Relaxed structures: Pmmn Cu3Al(100) on F-43m AlSb(111)B

6 cells of Cu3Al(100) on 8 of AlSb(111)B, with [001] along [10-1]; the film is strained by −1.2% and −3.1% in the plane and +1.2% along its normal. The learned potential PET-MAD placed the film on the substrate, for up to three pairs of terminations. DFT then relaxed up to 6 Å on each side of the interface, with the rest of the substrate held and the rest of the film rigid, and the same atoms of each slab alone.

The interface (92 Al, 108 Cu and 56 Sb atoms), relaxed in r2SCAN+rVV10:
256
Lattice="8.7189 0 0 0 15.1016 0 0 0 50.4" pbc="T T F"
Sb 2.174 6.286 7.132
Sb 6.533 13.837 7.132
Al 2.187 4.044 8.827
Al 0.24 7.416 8.828
Al 4.117 7.406 8.817
Al 6.546 11.595 8.827
Al 4.6 14.966 8.828
Al 8.476 14.956 8.817
Sb 2.177 1.254 9.352
Sb 6.536 8.804 9.352
Al 6.551 3.777 9.759
Al 2.192 11.328 9.759
Sb 6.549 1.226 10.048
Sb 4.338 5.048 10.05
Sb 2.189 8.776 10.048
Sb 8.698 12.599 10.05
Sb 0.04 5.053 10.052
Sb 4.399 12.604 10.052
Al 2.179 1.258 12.317
Al 6.538 8.809 12.317
Al 6.539 1.267 12.685
Al 4.367 5.029 12.686
Al 8.71 5.029 12.688
Al 2.179 8.818 12.685
Al 0.008 12.58 12.686
Al 4.351 12.579 12.688
Sb 0 2.517 13.467
Sb 4.359 2.517 13.467
Sb 2.18 6.292 13.467
Sb 6.539 6.292 13.467
Sb 0 10.068 13.467
Sb 4.359 10.068 13.467
Sb 2.18 13.843 13.467
Sb 6.539 13.843 13.467
Al 0 2.517 16.137
Al 4.359 2.517 16.137
Al 2.18 6.292 16.137
Al 6.539 6.292 16.137
Al 0 10.068 16.137
Al 4.359 10.068 16.137
Al 2.18 13.843 16.137
Al 6.539 13.843 16.137
Sb 0 0 17.026
Sb 4.359 0 17.026
Sb 2.18 3.775 17.026
Sb 6.539 3.775 17.026
Sb 0 7.551 17.026
Sb 4.359 7.551 17.026
Sb 2.18 11.326 17.026
Sb 6.539 11.326 17.026
Al 0 0 19.696
Al 4.359 0 19.696
Al 2.18 3.775 19.696
Al 6.539 3.775 19.696
Al 0 7.551 19.696
Al 4.359 7.551 19.696
Al 2.18 11.326 19.696
Al 6.539 11.326 19.696
Sb 2.18 1.258 20.586
Sb 6.539 1.258 20.586
Sb 0 5.034 20.586
Sb 4.359 5.034 20.586
Sb 2.18 8.809 20.586
Sb 6.539 8.809 20.586
Sb 0 12.585 20.586
Sb 4.359 12.585 20.586
Al 2.18 1.258 23.255
Al 6.539 1.258 23.255
Al 0 5.034 23.255
Al 4.359 5.034 23.255
Al 2.18 8.809 23.255
Al 6.539 8.809 23.255
Al 0 12.585 23.255
Al 4.359 12.585 23.255
Sb 0 2.517 24.145
Sb 4.359 2.517 24.145
Sb 2.18 6.292 24.145
Sb 6.539 6.292 24.145
Sb 0 10.068 24.145
Sb 4.359 10.068 24.145
Sb 2.18 13.843 24.145
Sb 6.539 13.843 24.145
Al 0.036 2.524 26.793
Al 4.383 2.459 26.785
Al 6.498 6.262 26.771
Al 8.708 10.043 26.767
Al 4.377 10.097 26.751
Al 2.109 13.82 26.776
Al 2.159 6.29 26.886
Al 6.47 13.827 26.937
Sb 6.555 3.738 27.627
Sb 4.384 7.617 27.649
Sb 2.176 11.299 27.596
Sb 8.713 0.04 27.738
Sb 2.25 3.714 27.721
Sb 8.62 7.548 27.679
Sb 6.557 11.232 27.766
Sb 4.191 15.098 27.804
Al 6.632 3.664 30.338
Al 4.919 8.322 30.304
Al 2.27 11.234 30.306
Al 2.534 3.81 30.421
Al 8.048 7.742 30.388
Sb 8.633 12.496 30.449
Al 0.265 0.125 30.468
Sb 6.243 0.993 30.509
Sb 0.158 5.102 30.52
Sb 2.117 8.605 30.466
Al 6.87 10.319 30.466
Sb 4.582 12.528 30.475
Al 3.33 15.033 30.515
Sb 4.662 5.465 30.552
Cu 1.621 15.059 32.51
Cu 3.784 1.223 32.622
Cu 8.122 1.181 32.593
Cu 8.056 8.792 32.647
Al 1.556 2.435 32.664
Cu 3.707 3.704 32.656
Cu 8.07 3.732 32.688
Cu 8.071 6.289 32.718
Cu 3.735 8.711 32.652
Cu 1.565 10.009 32.736
Cu 5.833 9.987 32.695
Cu 8.01 11.231 32.703
Cu 3.674 11.276 32.708
Cu 3.735 13.808 32.734
Cu 8.106 13.785 32.7
Cu 5.913 4.931 32.797
Cu 1.524 4.972 32.767
Al 5.902 7.451 32.761
Al 1.53 12.517 32.805
Al 5.908 12.517 32.838
Al 5.942 2.466 32.853
Cu 3.7 6.183 32.859
Al 1.527 7.476 32.868
Cu 5.939 15.044 32.853
Cu 2.265 1.202 34.787
Cu 0.067 2.463 34.756
Cu 4.421 2.453 34.81
Cu 2.256 3.711 34.812
Cu 6.616 6.232 34.838
Cu 6.612 8.748 34.845
Al 0.08 10.006 34.815
Al 4.413 10.003 34.821
Cu 2.26 11.27 34.85
Cu 2.256 13.792 34.806
Al 0.094 15.05 34.78
Cu 6.654 1.21 34.905
Cu 6.634 3.722 34.88
Al 0.071 4.978 34.884
Al 4.441 4.955 34.921
Cu 2.256 6.222 34.886
Cu 0.052 7.5 34.858
Cu 4.416 7.492 34.851
Cu 2.266 8.743 34.906
Cu 6.609 11.257 34.862
Cu 0.057 12.516 34.894
Cu 4.418 12.532 34.898
Cu 6.642 13.78 34.858
Al 4.441 15.049 34.862
Cu 3.712 1.198 36.94
Al 1.536 2.458 36.928
Cu 8.08 8.752 36.944
Cu 1.556 15.04 36.926
Cu 8.095 1.196 36.95
Al 5.891 2.462 36.968
Cu 3.708 3.708 36.96
Cu 8.077 3.705 36.958
Cu 1.556 4.964 36.977
Cu 5.919 4.973 36.988
Cu 3.714 6.228 36.977
Cu 8.07 6.223 36.966
Al 1.537 7.482 36.979
Al 5.898 7.48 36.953
Cu 3.726 8.751 36.968
Cu 1.549 10.018 36.967
Cu 5.907 10.009 36.957
Cu 3.718 11.254 36.966
Cu 8.074 11.255 36.965
Al 1.556 12.528 36.964
Al 5.911 12.528 36.973
Cu 3.714 13.797 36.968
Cu 8.083 13.797 36.962
Cu 5.917 15.037 36.973
Cu 2.261 1.199 39.078
Cu 6.62 1.199 39.078
Cu 0.076 2.456 39.08
Cu 4.435 2.456 39.08
Cu 2.261 3.713 39.076
Cu 6.621 3.713 39.076
Al 0.07 4.974 39.075
Al 4.43 4.974 39.075
Cu 2.261 6.233 39.078
Cu 6.62 6.233 39.078
Cu 0.076 7.489 39.08
Cu 4.435 7.489 39.08
Cu 2.261 8.747 39.076
Cu 6.621 8.747 39.076
Al 0.07 10.007 39.075
Al 4.43 10.007 39.075
Cu 2.261 11.267 39.078
Cu 6.62 11.267 39.078
Cu 0.076 12.523 39.08
Cu 4.435 12.523 39.08
Cu 2.261 13.78 39.076
Cu 6.621 13.78 39.076
Al 0.07 15.041 39.075
Al 4.43 15.041 39.075
Cu 3.712 1.189 41.172
Cu 8.072 1.189 41.172
Al 1.538 2.457 41.177
Al 5.897 2.457 41.177
Cu 3.712 3.724 41.172
Cu 8.071 3.724 41.172
Cu 1.527 4.972 41.17
Cu 5.887 4.972 41.17
Cu 3.712 6.223 41.172
Cu 8.072 6.223 41.172
Al 1.538 7.49 41.177
Al 5.897 7.49 41.177
Cu 3.712 8.757 41.172
Cu 8.071 8.757 41.172
Cu 1.527 10.006 41.17
Cu 5.887 10.006 41.17
Cu 3.712 11.256 41.172
Cu 8.072 11.256 41.172
Al 1.538 12.524 41.177
Al 5.897 12.524 41.177
Cu 3.712 13.791 41.172
Cu 8.071 13.791 41.172
Cu 1.527 15.039 41.17
Cu 5.887 15.039 41.17
Cu 2.258 1.2 43.28
Cu 6.617 1.2 43.28
Cu 0.078 2.455 43.276
Cu 4.437 2.455 43.276
Cu 2.258 3.711 43.279
Cu 6.617 3.711 43.279
Cu 2.258 6.234 43.28
Cu 6.617 6.234 43.28
Cu 0.078 7.489 43.276
Cu 4.437 7.489 43.276
Cu 2.258 8.745 43.279
Cu 6.617 8.745 43.279
Cu 2.258 11.268 43.28
Cu 6.617 11.268 43.28
Cu 0.078 12.522 43.276
Cu 4.437 12.522 43.276
Cu 2.258 13.779 43.279
Cu 6.617 13.779 43.279
Al 0.082 4.973 43.376
Al 4.441 4.973 43.376
Al 0.082 10.007 43.376
Al 4.441 10.007 43.376
Al 0.082 15.041 43.376
Al 4.441 15.041 43.376

The strained slab of Pmmn Cu3Al(100) alone (36 Al and 108 Cu atoms), relaxed in r2SCAN+rVV10:
144
Lattice="8.7189 0 0 0 15.1016 0 0 0 24" pbc="T T F"
Al 1.517 2.447 6.62
Al 5.877 2.447 6.62
Al 1.518 7.481 6.619
Al 5.877 7.481 6.62
Al 1.517 12.515 6.62
Al 5.877 12.514 6.619
Cu 3.706 1.189 6.726
Cu 8.066 1.189 6.726
Cu 3.706 3.705 6.726
Cu 8.066 3.705 6.727
Cu 1.527 4.964 6.732
Cu 5.887 4.964 6.732
Cu 3.706 6.223 6.726
Cu 8.066 6.223 6.726
Cu 3.706 8.739 6.726
Cu 8.066 8.739 6.726
Cu 1.527 9.998 6.732
Cu 5.887 9.998 6.732
Cu 3.706 11.257 6.726
Cu 8.066 11.257 6.726
Cu 3.706 13.773 6.726
Cu 8.066 13.772 6.726
Cu 1.527 15.032 6.732
Cu 5.887 15.032 6.732
Cu 2.26 1.204 8.827
Cu 6.619 1.204 8.827
Cu 2.26 3.692 8.827
Cu 6.619 3.692 8.827
Al 0.073 4.965 8.825
Al 4.432 4.965 8.825
Cu 2.26 6.237 8.827
Cu 6.619 6.237 8.827
Cu 2.26 8.726 8.827
Cu 6.619 8.726 8.827
Al 0.073 9.999 8.825
Al 4.432 9.999 8.825
Cu 2.26 11.271 8.827
Cu 6.619 11.271 8.827
Cu 2.26 13.76 8.827
Cu 6.619 13.76 8.827
Al 0.073 15.033 8.825
Al 4.432 15.033 8.825
Cu 0.082 2.448 8.853
Cu 4.441 2.448 8.854
Cu 0.082 7.482 8.853
Cu 4.441 7.482 8.853
Cu 0.082 12.516 8.853
Cu 4.441 12.516 8.853
Cu 3.714 1.184 10.941
Cu 8.073 1.184 10.941
Cu 3.714 3.712 10.941
Cu 8.073 3.712 10.941
Cu 1.55 4.965 10.937
Cu 5.91 4.965 10.937
Cu 3.714 6.218 10.941
Cu 8.073 6.218 10.941
Cu 3.714 8.746 10.941
Cu 8.073 8.746 10.941
Cu 1.55 9.999 10.937
Cu 5.91 9.999 10.937
Cu 3.714 11.252 10.941
Cu 8.073 11.252 10.941
Cu 3.714 13.78 10.941
Cu 8.073 13.78 10.941
Cu 1.55 15.033 10.937
Cu 5.91 15.033 10.937
Al 1.541 2.448 10.958
Al 5.9 2.448 10.959
Al 1.54 7.482 10.958
Al 5.9 7.482 10.959
Al 1.54 12.516 10.959
Al 5.9 12.516 10.958
Al 0.069 4.966 13.05
Al 4.428 4.966 13.05
Al 0.069 10 13.05
Al 4.428 10 13.05
Al 0.069 15.034 13.05
Al 4.428 15.034 13.05
Cu 2.26 1.192 13.053
Cu 6.619 1.192 13.053
Cu 0.075 2.448 13.055
Cu 4.434 2.448 13.055
Cu 2.26 3.705 13.051
Cu 6.62 3.705 13.051
Cu 2.26 6.226 13.053
Cu 6.619 6.226 13.053
Cu 0.075 7.482 13.055
Cu 4.434 7.482 13.055
Cu 2.26 8.739 13.051
Cu 6.62 8.739 13.051
Cu 2.26 11.259 13.053
Cu 6.619 11.259 13.053
Cu 0.075 12.516 13.055
Cu 4.434 12.516 13.055
Cu 2.26 13.773 13.051
Cu 6.62 13.773 13.051
Cu 3.711 1.181 15.147
Cu 8.071 1.181 15.147
Cu 3.71 3.716 15.147
Cu 8.07 3.716 15.147
Cu 1.526 4.964 15.145
Cu 5.885 4.964 15.145
Cu 3.711 6.215 15.147
Cu 8.071 6.215 15.147
Cu 3.71 8.75 15.147
Cu 8.07 8.75 15.147
Cu 1.526 9.998 15.145
Cu 5.885 9.998 15.145
Cu 3.711 11.249 15.147
Cu 8.071 11.249 15.147
Cu 3.71 13.784 15.147
Cu 8.07 13.784 15.147
Cu 1.526 15.032 15.145
Cu 5.885 15.032 15.145
Al 1.536 2.449 15.152
Al 5.896 2.449 15.152
Al 1.536 7.483 15.152
Al 5.896 7.483 15.152
Al 1.536 12.517 15.152
Al 5.896 12.517 15.152
Cu 2.256 1.193 17.255
Cu 6.616 1.193 17.255
Cu 0.076 2.447 17.251
Cu 4.436 2.447 17.251
Cu 2.257 3.703 17.254
Cu 6.616 3.703 17.254
Cu 2.256 6.227 17.255
Cu 6.616 6.227 17.255
Cu 0.076 7.481 17.251
Cu 4.436 7.481 17.251
Cu 2.257 8.737 17.254
Cu 6.616 8.737 17.254
Cu 2.256 11.261 17.255
Cu 6.616 11.261 17.255
Cu 0.076 12.515 17.251
Cu 4.436 12.515 17.251
Cu 2.257 13.771 17.254
Cu 6.616 13.771 17.254
Al 0.08 4.966 17.351
Al 4.44 4.966 17.351
Al 0.08 10 17.351
Al 4.44 10 17.351
Al 0.08 15.034 17.351
Al 4.44 15.034 17.351

The interface (92 Al, 108 Cu and 56 Sb atoms), relaxed in r2SCAN+rVV10:
256
Lattice="8.7189 0 0 0 15.1016 0 0 0 48" pbc="T T F"
Sb 4.366 0.295 6.611
Sb 2.45 3.615 6.61
Sb 6.287 3.62 6.612
Sb 0.006 7.846 6.611
Sb 1.928 11.171 6.612
Sb 6.809 11.166 6.61
Al 0.006 2.696 6.654
Al 2.02 6.187 6.658
Al 6.704 6.192 6.651
Sb 4.363 7.543 6.745
Al 4.365 10.246 6.654
Al 2.344 13.743 6.651
Al 6.379 13.738 6.658
Sb 0.004 15.094 6.745
Al 4.37 0.004 9.298
Al 2.187 3.78 9.296
Al 6.548 3.781 9.296
Al 0.01 7.555 9.298
Al 2.188 11.332 9.296
Al 6.546 11.33 9.296
Al 0.009 0.005 9.453
Al 4.369 7.556 9.453
Sb 0.009 5.04 10.238
Sb 4.368 12.591 10.238
Sb 2.207 1.273 10.261
Sb 6.532 1.274 10.261
Sb 4.367 5.019 10.26
Sb 2.173 8.825 10.261
Sb 6.566 8.823 10.261
Sb 0.007 12.57 10.26
Al 2.18 1.258 12.915
Al 6.539 1.258 12.915
Al 0 5.034 12.915
Al 4.359 5.034 12.915
Al 2.18 8.809 12.915
Al 6.539 8.809 12.915
Al 0 12.585 12.915
Al 4.359 12.585 12.915
Sb 0 2.517 13.805
Sb 4.359 2.517 13.805
Sb 2.18 6.292 13.805
Sb 6.539 6.292 13.805
Sb 0 10.068 13.805
Sb 4.359 10.068 13.805
Sb 2.18 13.843 13.805
Sb 6.539 13.843 13.805
Al 0 2.517 16.475
Al 4.359 2.517 16.475
Al 2.18 6.292 16.475
Al 6.539 6.292 16.475
Al 0 10.068 16.475
Al 4.359 10.068 16.475
Al 2.18 13.843 16.475
Al 6.539 13.843 16.475
Sb 0 0 17.365
Sb 4.359 0 17.365
Sb 2.18 3.775 17.365
Sb 6.539 3.775 17.365
Sb 0 7.551 17.365
Sb 4.359 7.551 17.365
Sb 2.18 11.326 17.365
Sb 6.539 11.326 17.365
Al 0 0 20.034
Al 4.359 0 20.034
Al 2.18 3.775 20.034
Al 6.539 3.775 20.034
Al 0 7.551 20.034
Al 4.359 7.551 20.034
Al 2.18 11.326 20.034
Al 6.539 11.326 20.034
Sb 2.18 1.258 20.924
Sb 6.539 1.258 20.924
Sb 0 5.034 20.924
Sb 4.359 5.034 20.924
Sb 2.18 8.809 20.924
Sb 6.539 8.809 20.924
Sb 0 12.585 20.924
Sb 4.359 12.585 20.924
Al 2.18 1.258 23.594
Al 6.539 1.258 23.594
Al 0 5.034 23.594
Al 4.359 5.034 23.594
Al 2.18 8.809 23.594
Al 6.539 8.809 23.594
Al 0 12.585 23.594
Al 4.359 12.585 23.594
Sb 0.043 2.493 24.401
Sb 4.322 2.492 24.437
Sb 2.174 13.893 24.41
Sb 6.535 6.347 24.512
Sb 4.407 10.047 24.488
Sb 8.677 10.041 24.498
Sb 6.533 13.851 24.518
Sb 2.178 6.291 24.562
Al 0.208 2.488 27.043
Sb 6.577 3.897 26.977
Sb 2.096 11.287 26.988
Al 4.308 2.481 27.109
Al 2.072 13.999 27.051
Al 4.471 10.028 27.194
Al 8.541 9.958 27.229
Al 6.454 13.879 27.205
Al 2.175 6.283 27.288
Al 6.516 6.53 27.259
Sb 4.255 0.009 28.246
Sb 8.61 0.041 28.242
Sb 2.26 3.746 28.289
Sb 6.555 11.418 28.294
Sb 0.016 7.534 28.404
Sb 4.294 7.593 28.388
Al 7.013 2.7 29.187
Al 3.036 12.22 29.18
Cu 3.64 1.23 30.739
Cu 1.478 2.51 30.749
Cu 3.65 3.742 30.73
Cu 8.027 6.27 30.748
Cu 5.858 7.504 30.738
Cu 3.675 8.79 30.741
Cu 8.014 11.322 30.718
Cu 8.033 1.23 30.79
Al 5.86 4.944 30.791
Al 1.484 5.042 30.848
Cu 3.685 6.273 30.771
Cu 1.502 7.557 30.772
Cu 8.05 8.786 30.758
Al 5.859 10.011 30.846
Al 1.51 10.119 30.787
Cu 5.824 12.553 30.761
Cu 3.679 13.839 30.811
Cu 8.008 13.818 30.762
Al 1.484 15.067 30.834
Cu 1.461 12.589 30.95
Al 5.854 15.099 30.864
Cu 8.063 3.795 30.986
Cu 5.771 2.463 31.075
Cu 3.719 11.229 31.096
Cu 2.191 1.244 32.915
Cu 2.179 3.768 32.931
Cu 4.351 5.013 32.892
Cu 2.212 6.295 32.917
Cu 6.555 6.262 32.882
Al 0.022 7.531 32.937
Al 4.382 7.527 32.933
Cu 2.203 8.805 32.886
Cu 6.578 8.761 32.916
Cu 8.711 10.043 32.882
Cu 6.544 11.295 32.925
Al 8.709 12.555 32.935
Cu 6.56 13.81 32.927
Cu 0.006 15.074 32.932
Cu 4.365 15.095 32.937
Cu 6.571 1.216 33.021
Al 0.016 2.479 32.97
Al 4.322 2.506 32.989
Cu 6.552 3.762 33.045
Cu 0.01 5.037 32.987
Cu 4.389 10.007 33.029
Cu 2.191 11.305 33.045
Al 4.382 12.591 33.013
Cu 2.211 13.841 32.98
Cu 3.66 6.277 35.048
Cu 1.495 7.531 35.049
Cu 8.022 8.785 35.048
Cu 8.023 11.307 35.042
Cu 8.021 13.82 35.048
Cu 3.657 1.239 35.059
Cu 8.024 1.239 35.077
Cu 1.503 2.507 35.059
Cu 5.85 2.496 35.104
Cu 3.657 3.763 35.059
Cu 8.021 3.754 35.08
Al 1.487 5.024 35.058
Al 5.832 5.029 35.058
Cu 8.008 6.286 35.056
Cu 5.854 7.532 35.051
Cu 3.647 8.773 35.066
Al 1.471 10.034 35.057
Al 5.857 10.04 35.069
Cu 3.663 11.306 35.093
Cu 1.492 12.57 35.088
Cu 5.865 12.553 35.069
Cu 3.66 13.824 35.081
Al 1.481 15.091 35.057
Al 5.839 15.069 35.066
Cu 2.204 1.238 37.177
Cu 6.563 1.238 37.177
Al 0.013 2.498 37.176
Al 4.372 2.498 37.176
Cu 2.203 3.758 37.178
Cu 6.563 3.758 37.178
Cu 0.018 5.014 37.181
Cu 4.377 5.014 37.181
Cu 2.204 6.271 37.177
Cu 6.563 6.271 37.177
Al 0.013 7.532 37.176
Al 4.372 7.532 37.176
Cu 2.203 8.792 37.178
Cu 6.563 8.792 37.178
Cu 0.018 10.048 37.181
Cu 4.377 10.048 37.181
Cu 2.204 11.305 37.177
Cu 6.563 11.305 37.177
Al 0.013 12.566 37.176
Al 4.372 12.566 37.176
Cu 2.203 13.825 37.178
Cu 6.563 13.825 37.178
Cu 0.018 15.082 37.181
Cu 4.377 15.082 37.181
Cu 3.654 1.248 39.273
Cu 8.013 1.248 39.273
Cu 1.469 2.497 39.271
Cu 5.829 2.497 39.271
Cu 3.655 3.747 39.273
Cu 8.014 3.747 39.273
Al 1.48 5.015 39.278
Al 5.839 5.015 39.278
Cu 3.654 6.282 39.273
Cu 8.013 6.282 39.273
Cu 1.469 7.53 39.271
Cu 5.829 7.53 39.271
Cu 3.655 8.781 39.273
Cu 8.014 8.781 39.273
Al 1.48 10.049 39.278
Al 5.839 10.049 39.278
Cu 3.654 11.316 39.273
Cu 8.013 11.316 39.273
Cu 1.469 12.564 39.271
Cu 5.829 12.564 39.271
Cu 3.655 13.815 39.273
Cu 8.014 13.815 39.273
Al 1.48 15.083 39.278
Al 5.839 15.083 39.278
Cu 2.2 1.236 41.38
Cu 6.559 1.236 41.38
Cu 2.2 3.759 41.38
Cu 6.559 3.759 41.38
Cu 0.02 5.013 41.377
Cu 4.379 5.013 41.377
Cu 2.2 6.27 41.38
Cu 6.559 6.27 41.38
Cu 2.2 8.793 41.38
Cu 6.559 8.793 41.38
Cu 0.02 10.047 41.377
Cu 4.379 10.047 41.377
Cu 2.2 11.303 41.38
Cu 6.559 11.303 41.38
Cu 2.2 13.827 41.38
Cu 6.559 13.827 41.38
Cu 0.02 15.081 41.377
Cu 4.379 15.081 41.377
Al 0.024 2.498 41.477
Al 4.383 2.498 41.477
Al 0.024 7.532 41.477
Al 4.383 7.532 41.477
Al 0.024 12.566 41.477
Al 4.383 12.566 41.477
